Relaxed structures: Pm-3m LaPd3(110) on P63/m Ba4Ta2O9(10-10)

4 cells of LaPd3(110) on 1 of Ba4Ta2O9(10-10), with [1-10] along [1-210]; the film is strained by +2.6% and −1.9% in the plane and −0.1% along its normal. The learned potential PET-MAD placed the film on the substrate, for up to three pairs of terminations. DFT then relaxed up to 6 Å on each side of the interface, with the rest of the substrate held and the rest of the film rigid, and the same atoms of each slab alone.

The interface (32 Ba, 16 La, 72 O, 48 Pd and 16 Ta atoms), relaxed in r2SCAN+rVV10:
184
Lattice="6.0694 0 0 0 16.4172 0 0 0 48" pbc="T T F"
O 5.56 9.933 6.749
Ba 3.077 10.426 6.753
Ba 3.089 14.191 6.752
O 5.569 14.692 6.755
O 1.23 12.307 7.378
O 4.557 12.311 7.819
Ta 0.007 10.805 8.298
Ta 0.015 13.809 8.3
O 1.645 9.925 8.756
O 1.654 14.685 8.76
O 4.831 10.023 9.51
O 4.841 14.597 9.513
O 0.296 12.307 9.87
Ba 3.039 12.316 10.138
Ba 3.052 8.214 10.158
Ba 3.061 16.407 10.15
Ba 3.114 4.103 10.5
O 5.847 4.1 10.488
O 1.495 1.842 10.859
O 1.492 6.356 10.858
O 4.533 1.688 11.357
O 4.531 6.513 11.358
Ta 0.064 2.595 11.821
Ta 0.062 5.605 11.823
Ba 6.059 10.38 11.834
Ba 6.061 14.256 11.836
O 2.642 9.966 11.964
O 2.644 14.663 11.964
O 1.482 4.101 12.509
O 4.198 12.313 12.608
O 4.834 4.1 12.858
O 1.576 12.313 13.111
O 0.415 1.774 13.509
O 0.415 6.435 13.509
Ba 3.035 2.171 13.618
Ba 3.035 6.038 13.618
Ta 3.035 10.827 13.618
Ta 3.035 13.799 13.618
O 4.665 9.983 14.08
O 4.665 14.643 14.08
O 1.82 9.983 14.8
O 1.82 14.643 14.8
O 3.325 12.313 15.136
Ba 0 0 15.371
Ba 0 4.104 15.371
Ba 0 8.209 15.371
Ba 0 12.313 15.371
O 2.745 4.104 15.605
O 4.249 1.774 15.942
O 4.249 6.435 15.942
O 1.405 1.774 16.661
O 1.405 6.435 16.661
Ta 3.035 2.618 17.123
Ta 3.035 5.59 17.123
Ba 3.035 10.379 17.123
Ba 3.035 14.246 17.123
O 5.654 9.983 17.233
O 5.654 14.643 17.233
O 4.494 4.104 17.63
O 1.169 12.313 17.865
O 1.866 4.104 18.133
O 4.61 12.313 18.367
O 3.45 1.774 18.765
O 3.45 6.435 18.765
Ba 0 2.171 18.875
Ba 0 6.038 18.875
Ta 0 10.827 18.875
Ta 0 13.799 18.875
O 1.63 9.983 19.336
O 1.63 14.643 19.336
O 4.855 9.983 20.056
O 4.855 14.643 20.056
O 0.29 12.313 20.392
Ba 3.035 0 20.627
Ba 3.035 4.104 20.627
Ba 3.035 8.209 20.627
Ba 3.035 12.313 20.627
O 5.779 4.104 20.862
O 1.214 1.774 21.198
O 1.214 6.435 21.198
O 4.439 1.774 21.918
O 4.439 6.435 21.918
Ta 0 2.618 22.379
Ta 0 5.59 22.379
Ba 0 10.379 22.379
Ba 0 14.246 22.379
O 2.619 9.983 22.489
O 2.619 14.643 22.489
O 1.452 4.104 22.934
O 4.254 12.313 23.119
O 4.896 4.104 23.398
O 1.559 12.313 23.505
O 0.381 1.737 24.022
O 0.381 6.472 24.022
Ba 3.039 2.117 24.125
Ba 3.039 6.091 24.125
Ta 2.988 10.814 24.168
Ta 2.988 13.811 24.167
O 4.587 9.89 24.614
O 4.587 14.735 24.614
O 1.572 10.074 25.163
O 1.573 14.552 25.163
O 3.313 12.313 25.502
Ba 6.016 12.313 25.564
Ba 0.022 4.104 25.819
Ba 6.069 8.274 25.89
Ba -0.001 16.351 25.89
O 2.862 4.104 26.093
O 4.396 1.826 26.583
O 4.398 6.381 26.584
O 1.475 1.807 26.935
O 1.476 6.402 26.935
Ta 3.026 2.619 27.585
Ta 3.026 5.588 27.585
O 4.393 4.103 28.31
O 1.808 4.104 28.544
Ba 6.052 2.084 29.189
Ba 6.052 6.123 29.188
O 3.199 1.773 29.306
O 3.2 6.433 29.307
La 3.063 4.103 30.796
La 3.075 0.125 31.093
La 3.075 8.081 31.093
La 3.064 12.312 31.168
Pd 0.04 8.33 31.345
Pd 0.03 12.312 31.312
Pd 0.04 16.293 31.345
Pd 0.029 4.103 31.497
Pd 1.598 2.044 32.583
Pd 4.538 2.045 32.605
Pd 1.599 6.162 32.583
Pd 4.538 6.161 32.605
Pd 1.613 10.284 32.575
Pd 4.522 10.281 32.571
Pd 1.613 14.339 32.575
Pd 4.522 14.343 32.571
Pd 3.062 4.103 34.002
Pd 3.067 8.224 34.061
Pd 3.067 12.312 34.07
Pd 3.067 16.399 34.061
La 0.031 4.103 34.243
La 0.033 8.215 34.18
La 0.031 12.312 34.155
La 0.033 16.409 34.18
Pd 1.589 2.04 35.577
Pd 4.542 2.04 35.579
Pd 1.589 6.166 35.577
Pd 4.542 6.166 35.579
Pd 1.575 10.265 35.576
Pd 4.556 10.265 35.574
Pd 1.575 14.358 35.576
Pd 4.556 14.358 35.574
Pd 0.031 0 37.064
Pd 0.031 4.104 37.064
La 3.066 4.102 37.118
Pd 0.031 8.209 37.064
La 3.066 8.207 37.118
Pd 0.031 12.313 37.064
La 3.066 12.311 37.118
La 3.066 16.415 37.118
Pd 1.483 2.051 38.476
Pd 4.652 2.052 38.473
Pd 1.483 6.155 38.476
Pd 4.652 6.157 38.473
Pd 1.483 10.26 38.476
Pd 4.652 10.261 38.473
Pd 1.483 14.364 38.476
Pd 4.652 14.365 38.473
Pd 3.066 4.102 39.963
Pd 3.066 8.207 39.963
Pd 3.066 12.311 39.963
Pd 3.066 16.415 39.963
La 0.03 4.1 40.186
La 0.03 8.205 40.186
La 0.03 12.309 40.186
La 0.03 16.413 40.186
Pd 1.678 2.048 41.235
Pd 4.447 2.049 41.229
Pd 1.678 6.152 41.235
Pd 4.447 6.153 41.229
Pd 1.678 10.256 41.235
Pd 4.447 10.258 41.229
Pd 1.678 14.361 41.235
Pd 4.447 14.362 41.229

The strained slab of Pm-3m LaPd3(110) alone (16 La and 48 Pd atoms), relaxed in r2SCAN+rVV10:
64
Lattice="6.0694 0 0 0 16.4172 0 0 0 24" pbc="T T F"
La 3.061 0.001 6.991
La 3.061 4.105 6.991
La 3.061 8.21 6.991
La 3.061 12.314 6.991
Pd 0.025 4.103 7.158
Pd 0.025 8.207 7.158
Pd 0.025 12.311 7.158
Pd 0.025 16.416 7.158
Pd 1.582 2.051 8.362
Pd 4.54 2.051 8.362
Pd 1.582 6.156 8.362
Pd 4.54 6.155 8.362
Pd 1.582 10.26 8.362
Pd 4.54 10.26 8.362
Pd 1.582 14.364 8.362
Pd 4.54 14.364 8.362
Pd 3.061 -0.001 9.857
Pd 3.061 4.103 9.857
Pd 3.061 8.208 9.857
Pd 3.061 12.312 9.857
La 0.026 -0.001 9.969
La 0.026 4.103 9.969
La 0.026 8.207 9.969
La 0.026 12.312 9.969
Pd 1.571 2.051 11.368
Pd 4.55 2.051 11.367
Pd 1.571 6.155 11.368
Pd 4.55 6.155 11.367
Pd 1.571 10.259 11.368
Pd 4.55 10.26 11.367
Pd 1.571 14.364 11.368
Pd 4.55 14.364 11.367
Pd 0.025 0 12.856
Pd 0.025 4.104 12.856
La 3.061 4.102 12.911
Pd 0.025 8.209 12.856
La 3.061 8.207 12.911
Pd 0.025 12.313 12.856
La 3.061 12.311 12.911
La 3.061 16.415 12.911
Pd 1.478 2.051 14.268
Pd 4.647 2.052 14.266
Pd 1.478 6.155 14.268
Pd 4.647 6.157 14.266
Pd 1.478 10.26 14.268
Pd 4.647 10.261 14.266
Pd 1.478 14.364 14.268
Pd 4.647 14.365 14.266
Pd 3.06 4.102 15.755
Pd 3.06 8.207 15.755
Pd 3.06 12.311 15.755
Pd 3.06 16.415 15.755
La 0.024 4.1 15.978
La 0.024 8.205 15.978
La 0.024 12.309 15.978
La 0.024 16.413 15.978
Pd 1.673 2.048 17.027
Pd 4.441 2.049 17.021
Pd 1.673 6.152 17.027
Pd 4.441 6.153 17.021
Pd 1.673 10.256 17.027
Pd 4.441 10.258 17.021
Pd 1.673 14.361 17.027
Pd 4.441 14.362 17.021

The interface (32 Ba, 16 La, 72 O, 48 Pd and 16 Ta atoms), relaxed in r2SCAN+rVV10:
184
Lattice="6.0694 0 0 0 16.4172 0 0 0 50.4" pbc="T T F"
O 5.56 9.933 7.663
Ba 3.077 10.426 7.667
Ba 3.089 14.191 7.667
O 5.569 14.692 7.67
O 1.23 12.307 8.292
O 4.557 12.311 8.733
Ta 0.007 10.805 9.212
Ta 0.015 13.809 9.214
O 1.645 9.925 9.67
O 1.654 14.685 9.674
O 4.831 10.023 10.424
O 4.841 14.597 10.427
O 0.296 12.307 10.784
Ba 3.052 8.214 11.072
Ba 3.039 12.316 11.053
Ba 3.061 16.407 11.065
Ba 3.114 4.103 11.414
O 5.847 4.1 11.402
O 1.495 1.842 11.773
O 1.492 6.356 11.772
O 4.533 1.688 12.271
O 4.531 6.513 12.272
Ta 0.064 2.595 12.735
Ta 0.062 5.605 12.738
Ba 6.059 10.38 12.748
Ba 6.061 14.256 12.75
O 2.642 9.966 12.878
O 2.644 14.663 12.878
O 1.482 4.101 13.424
O 4.198 12.313 13.522
O 4.834 4.1 13.773
O 1.576 12.313 14.025
O 0.415 1.774 14.423
O 0.415 6.435 14.423
Ba 3.035 2.171 14.533
Ba 3.035 6.038 14.533
Ta 3.035 10.827 14.533
Ta 3.035 13.799 14.533
O 4.665 9.983 14.994
O 4.665 14.643 14.994
O 1.82 9.983 15.714
O 1.82 14.643 15.714
O 3.325 12.313 16.05
Ba 0 0 16.285
Ba 0 4.104 16.285
Ba 0 8.209 16.285
Ba 0 12.313 16.285
O 2.745 4.104 16.52
O 4.249 1.774 16.856
O 4.249 6.435 16.856
O 1.405 1.774 17.576
O 1.405 6.435 17.576
Ta 3.035 2.618 18.037
Ta 3.035 5.59 18.037
Ba 3.035 10.379 18.037
Ba 3.035 14.246 18.037
O 5.654 9.983 18.147
O 5.654 14.643 18.147
O 4.494 4.104 18.544
O 1.169 12.313 18.779
O 1.866 4.104 19.047
O 4.61 12.313 19.282
O 3.45 1.774 19.679
O 3.45 6.435 19.679
Ba 0 2.171 19.789
Ba 0 6.038 19.789
Ta 0 10.827 19.789
Ta 0 13.799 19.789
O 1.63 9.983 20.25
O 1.63 14.643 20.25
O 4.855 9.983 20.97
O 4.855 14.643 20.97
O 0.29 12.313 21.306
Ba 3.035 0 21.541
Ba 3.035 4.104 21.541
Ba 3.035 8.209 21.541
Ba 3.035 12.313 21.541
O 5.779 4.104 21.776
O 1.214 1.774 22.112
O 1.214 6.435 22.112
O 4.439 1.774 22.832
O 4.439 6.435 22.832
Ta 0 2.618 23.293
Ta 0 5.59 23.293
Ba 0 10.379 23.293
Ba 0 14.246 23.293
O 2.619 9.983 23.403
O 2.619 14.643 23.403
O 1.45 4.105 23.844
O 4.249 12.312 24.019
O 4.895 4.105 24.312
O 1.558 12.313 24.421
O 0.385 1.74 24.937
O 0.384 6.468 24.938
Ba 3.041 2.131 25.061
Ba 3.042 6.08 25.061
Ta 2.993 10.818 25.078
Ta 2.992 13.807 25.078
O 4.593 9.893 25.517
O 4.594 14.731 25.517
O 1.578 10.082 26.078
O 1.579 14.544 26.079
O 3.326 12.313 26.408
Ba 6.034 12.313 26.5
Ba 0.029 4.107 26.735
Ba 0.011 8.277 26.757
Ba 0.01 16.35 26.753
O 2.817 4.11 27.014
O 4.391 1.813 27.505
O 4.384 6.41 27.516
O 1.506 1.779 27.851
O 1.496 6.43 27.867
Ta 3.041 2.629 28.531
Ta 3.038 5.582 28.536
O 4.437 4.107 29.09
O 1.736 4.099 29.427
Ba 5.999 1.972 29.933
Ba 5.999 6.231 29.951
O 3.295 1.734 30.208
O 3.282 6.463 30.224
Pd 1.569 12.323 31.405
Pd 1.424 4.075 31.618
Pd 0.24 16.184 32.209
Pd 0.143 8.428 32.297
La 3.071 1.97 32.537
La 3.084 6.152 32.547
La 2.98 10.197 32.648
La 3.002 14.354 32.634
Pd 5.747 10.95 32.691
Pd 5.774 13.71 32.765
Pd 6.011 2.27 33.024
Pd 6.019 5.872 33.032
Pd 4.474 16.401 34.24
Pd 1.62 4.06 34.345
Pd 4.386 4.062 34.336
Pd 4.431 8.119 34.293
Pd 1.519 12.273 34.323
Pd 1.678 0.022 34.376
Pd 1.672 8.086 34.38
Pd 4.239 12.274 34.463
Pd 2.973 10.165 35.727
La 6.019 10.189 35.662
La 6.029 14.347 35.697
Pd 2.985 14.381 35.728
Pd 3.041 2.014 35.755
La 6.049 2.02 35.811
Pd 3.031 6.092 35.768
La 6.045 6.096 35.82
Pd 1.484 4.059 37.248
Pd 4.518 4.059 37.248
Pd 1.484 8.163 37.248
Pd 4.518 8.163 37.248
Pd 1.484 12.267 37.248
Pd 4.518 12.267 37.248
Pd 1.484 16.372 37.248
Pd 4.518 16.372 37.248
La 2.997 2.006 38.696
La 2.997 6.11 38.696
La 2.997 10.215 38.696
La 2.997 14.319 38.696
Pd 6.057 2.007 38.758
Pd 6.057 6.112 38.758
Pd 6.057 10.216 38.758
Pd 6.057 14.32 38.758
Pd 4.597 4.06 40.125
Pd 4.597 8.165 40.125
Pd 4.597 12.269 40.125
Pd 4.597 16.373 40.125
Pd 1.393 4.059 40.224
Pd 1.393 8.164 40.224
Pd 1.393 12.268 40.224
Pd 1.393 16.372 40.224
Pd 2.894 2.005 41.487
Pd 2.894 6.109 41.487
Pd 2.894 10.213 41.487
Pd 2.894 14.318 41.487
La 6.02 2.008 41.838
La 6.02 6.112 41.838
La 6.02 10.216 41.838
La 6.02 14.321 41.838
Pd 4.063 4.054 42.766
Pd 4.063 8.159 42.766
Pd 4.063 12.263 42.766
Pd 4.063 16.367 42.766

The strained slab of Pm-3m LaPd3(110) alone (16 La and 48 Pd atoms), relaxed in r2SCAN+rVV10:
64
Lattice="6.0694 0 0 0 16.4172 0 0 0 25.6" pbc="T T F"
Pd 1.472 12.189 7.165
Pd 1.253 4.064 7.328
Pd 0.585 8.381 7.706
Pd 0.409 16.041 7.857
La 2.996 2.046 8.325
La 2.984 6.099 8.315
La 2.975 10.168 8.284
La 2.925 14.344 8.304
Pd 5.692 13.615 8.439
Pd 5.749 10.708 8.531
Pd 5.948 2.125 8.612
Pd 5.932 5.993 8.61
Pd 4.528 8.178 9.786
Pd 4.482 16.386 9.831
Pd 4.408 4.064 9.937
Pd 1.533 4.064 10.003
Pd 1.49 12.255 10
Pd 1.68 0.032 10.068
Pd 1.656 8.109 10.056
Pd 4.196 12.243 10.137
La 6.013 14.343 11.334
Pd 3.038 2.033 11.384
La 6.033 2.009 11.446
Pd 3.04 6.108 11.372
La 6.035 6.115 11.441
Pd 2.984 10.143 11.398
La 6.021 10.196 11.394
Pd 2.981 14.373 11.387
Pd 1.484 4.06 12.898
Pd 4.519 4.06 12.898
Pd 1.484 8.164 12.898
Pd 4.519 8.164 12.898
Pd 1.484 12.268 12.898
Pd 4.519 12.268 12.898
Pd 1.484 16.373 12.898
Pd 4.519 16.373 12.898
La 2.998 2.007 14.346
La 2.998 6.112 14.346
La 2.998 10.216 14.346
La 2.998 14.32 14.346
Pd 6.058 2.009 14.407
Pd 6.058 6.113 14.407
Pd 6.058 10.217 14.407
Pd 6.058 14.322 14.407
Pd 4.597 4.061 15.775
Pd 4.597 8.166 15.775
Pd 4.597 12.27 15.775
Pd 4.597 16.374 15.775
Pd 1.394 4.061 15.873
Pd 1.394 8.165 15.873
Pd 1.394 12.269 15.873
Pd 1.394 16.373 15.873
Pd 2.894 2.006 17.136
Pd 2.894 6.11 17.136
Pd 2.894 10.215 17.136
Pd 2.894 14.319 17.136
La 6.02 2.009 17.487
La 6.02 6.113 17.487
La 6.02 10.218 17.487
La 6.02 14.322 17.487
Pd 4.064 4.056 18.416
Pd 4.064 8.16 18.416
Pd 4.064 12.264 18.416
Pd 4.064 16.369 18.416

The interface (32 Ba, 16 La, 72 O, 48 Pd and 16 Ta atoms), relaxed in r2SCAN+rVV10:
184
Lattice="6.0694 0 0 0 16.4172 0 0 0 48" pbc="T T F"
O 5.56 9.933 6.91
Ba 3.077 10.426 6.914
Ba 3.089 14.191 6.913
O 5.569 14.692 6.916
O 1.23 12.307 7.538
O 4.557 12.311 7.979
Ta 0.007 10.805 8.458
Ta 0.015 13.809 8.46
O 1.645 9.925 8.916
O 1.654 14.685 8.921
O 4.831 10.023 9.67
O 4.841 14.597 9.673
O 0.296 12.307 10.031
Ba 3.052 8.214 10.319
Ba 3.039 12.316 10.299
Ba 3.061 16.407 10.311
O 5.847 4.1 10.648
Ba 3.114 4.103 10.661
O 1.495 1.842 11.02
O 1.492 6.356 11.018
O 4.533 1.688 11.518
O 4.531 6.513 11.518
Ta 0.064 2.595 11.982
Ta 0.062 5.605 11.984
Ba 6.059 10.38 11.994
Ba 6.061 14.256 11.996
O 2.642 9.966 12.125
O 2.644 14.663 12.125
O 1.482 4.101 12.67
O 4.198 12.313 12.768
O 4.834 4.1 13.019
O 1.576 12.313 13.272
O 0.415 1.774 13.669
O 0.415 6.435 13.669
Ba 3.035 2.171 13.779
Ba 3.035 6.038 13.779
Ta 3.035 10.827 13.779
Ta 3.035 13.799 13.779
O 4.665 9.983 14.24
O 4.665 14.643 14.24
O 1.82 9.983 14.96
O 1.82 14.643 14.96
O 3.325 12.313 15.297
Ba 0 0 15.531
Ba 0 4.104 15.531
Ba 0 8.209 15.531
Ba 0 12.313 15.531
O 2.745 4.104 15.766
O 4.249 1.774 16.102
O 4.249 6.435 16.102
O 1.405 1.774 16.822
O 1.405 6.435 16.822
Ta 3.035 2.618 17.283
Ta 3.035 5.59 17.283
Ba 3.035 10.379 17.283
Ba 3.035 14.246 17.283
O 5.654 9.983 17.393
O 5.654 14.643 17.393
O 4.494 4.104 17.791
O 1.169 12.313 18.026
O 1.866 4.104 18.293
O 4.61 12.313 18.528
O 3.45 1.774 18.926
O 3.45 6.435 18.926
Ba 0 2.171 19.035
Ba 0 6.038 19.035
Ta 0 10.827 19.035
Ta 0 13.799 19.035
O 1.63 9.983 19.497
O 1.63 14.643 19.497
O 4.855 9.983 20.216
O 4.855 14.643 20.216
O 0.29 12.313 20.553
Ba 3.035 0 20.788
Ba 3.035 4.104 20.788
Ba 3.035 8.209 20.788
Ba 3.035 12.313 20.788
O 5.779 4.104 21.022
O 1.214 1.774 21.359
O 1.214 6.435 21.359
O 4.439 1.774 22.078
O 4.439 6.435 22.078
Ta 0 2.618 22.54
Ta 0 5.59 22.54
Ba 0 10.379 22.54
Ba 0 14.246 22.54
O 2.619 9.983 22.649
O 2.619 14.643 22.649
O 1.455 4.105 23.108
O 4.255 12.314 23.271
O 4.897 4.105 23.561
O 1.559 12.314 23.663
O 0.38 1.741 24.187
O 0.379 6.468 24.186
Ba 3.05 2.129 24.33
Ba 3.05 6.082 24.329
Ta 2.99 10.819 24.323
Ta 2.99 13.809 24.324
O 4.586 9.886 24.768
O 4.586 14.742 24.768
O 1.57 10.086 25.319
O 1.57 14.543 25.319
O 3.323 12.314 25.652
Ba 6.022 12.314 25.735
Ba 0.057 4.108 25.953
Ba 0.012 8.293 26.021
Ba 0.011 16.336 26.025
O 2.954 4.106 26.292
O 4.484 1.852 26.826
O 4.478 6.367 26.822
O 1.586 1.779 27.02
O 1.58 6.429 27.015
Ta 3.067 2.621 27.804
Ta 3.064 5.595 27.803
O 4.451 4.112 28.515
O 1.752 4.108 28.639
Ba 6.067 2.003 29.116
Ba 6.064 6.228 29.114
O 3.227 1.699 29.47
O 3.217 6.524 29.464
Pd 1.408 4.119 30.941
Pd 4.669 4.12 30.944
Pd 4.643 8.403 30.935
Pd 4.634 12.33 30.946
Pd 4.637 16.259 30.933
Pd 1.321 8.396 30.981
Pd 1.338 12.332 30.954
Pd 1.317 16.265 30.984
La 3.027 2.003 31.913
La 3.027 6.241 31.909
La 2.991 10.36 32.146
La 2.989 14.303 32.146
Pd 6.056 2.037 32.294
Pd 6.056 6.207 32.291
Pd 6.014 10.337 32.298
Pd 6.01 14.326 32.298
Pd 1.549 0.031 33.739
Pd 4.471 0.025 33.721
Pd 1.556 4.124 33.67
Pd 4.467 4.124 33.67
Pd 1.548 8.216 33.737
Pd 4.472 8.22 33.721
Pd 1.498 12.332 33.771
Pd 4.494 12.331 33.771
Pd 3.012 2.087 35.132
La 6.043 2.096 35.132
Pd 3.012 6.16 35.131
La 6.043 6.151 35.131
Pd 3.004 10.274 35.169
La 6.038 10.251 35.15
Pd 3.004 14.39 35.169
La 6.038 14.413 35.15
Pd 1.483 0.02 36.641
Pd 4.532 0.018 36.644
Pd 1.483 4.124 36.641
Pd 4.532 4.122 36.644
Pd 1.483 8.229 36.641
Pd 4.532 8.227 36.644
Pd 1.483 12.333 36.641
Pd 4.532 12.331 36.644
La 3.004 2.071 38.081
La 3.004 6.175 38.081
La 3.004 10.28 38.081
La 3.004 14.384 38.081
Pd 6.04 2.071 38.178
Pd 6.04 6.175 38.178
Pd 6.04 10.279 38.178
Pd 6.04 14.383 38.178
Pd 1.418 0.019 39.655
Pd 4.595 0.021 39.659
Pd 1.418 4.123 39.655
Pd 4.595 4.125 39.659
Pd 1.418 8.227 39.655
Pd 4.595 8.23 39.659
Pd 1.418 12.332 39.655
Pd 4.595 12.334 39.659
Pd 3.007 2.069 40.858
Pd 3.007 6.173 40.858
Pd 3.007 10.278 40.858
Pd 3.007 14.382 40.858
La 6.042 2.077 41.079
La 6.042 6.181 41.079
La 6.042 10.285 41.079
La 6.042 14.389 41.079

The strained slab of Pm-3m LaPd3(110) alone (16 La and 48 Pd atoms), relaxed in r2SCAN+rVV10:
64
Lattice="6.0694 0 0 0 16.4172 0 0 0 24" pbc="T T F"
Pd 1.356 0.024 6.949
Pd 4.658 0.023 6.948
Pd 1.356 4.128 6.949
Pd 4.658 4.128 6.948
Pd 1.356 8.232 6.949
Pd 4.658 8.232 6.949
Pd 1.356 12.337 6.949
Pd 4.658 12.336 6.948
La 3.007 2.076 8.03
La 3.007 6.18 8.03
La 3.007 10.284 8.03
La 3.007 14.389 8.03
Pd 6.042 2.076 8.241
Pd 6.042 6.18 8.241
Pd 6.042 10.284 8.241
Pd 6.042 14.389 8.241
Pd 1.534 0.024 9.697
Pd 4.482 0.024 9.697
Pd 1.534 4.128 9.697
Pd 4.482 4.128 9.697
Pd 1.534 8.233 9.697
Pd 4.482 8.232 9.697
Pd 1.534 12.337 9.697
Pd 4.482 12.337 9.697
Pd 3.008 2.076 11.111
La 6.043 2.077 11.094
Pd 3.008 6.181 11.111
La 6.043 6.181 11.094
Pd 3.008 10.285 11.111
La 6.043 10.285 11.094
Pd 3.008 14.389 11.111
La 6.043 14.389 11.094
Pd 1.485 0.025 12.595
Pd 4.534 0.024 12.598
Pd 1.485 4.13 12.595
Pd 4.534 4.128 12.598
Pd 1.485 8.234 12.595
Pd 4.534 8.232 12.598
Pd 1.485 12.338 12.595
Pd 4.534 12.336 12.598
La 3.007 2.077 14.035
La 3.007 6.181 14.035
La 3.007 10.285 14.035
La 3.007 14.389 14.035
Pd 6.043 2.076 14.132
Pd 6.043 6.18 14.132
Pd 6.043 10.285 14.132
Pd 6.043 14.389 14.132
Pd 1.42 0.024 15.609
Pd 4.597 0.026 15.613
Pd 1.42 4.129 15.609
Pd 4.597 4.131 15.613
Pd 1.42 8.233 15.609
Pd 4.597 8.235 15.613
Pd 1.42 12.337 15.609
Pd 4.597 12.339 15.613
Pd 3.009 2.074 16.812
Pd 3.009 6.179 16.812
Pd 3.009 10.283 16.812
Pd 3.009 14.387 16.812
La 6.044 2.082 17.033
La 6.044 6.186 17.033
La 6.044 10.29 17.033
La 6.044 14.395 17.033
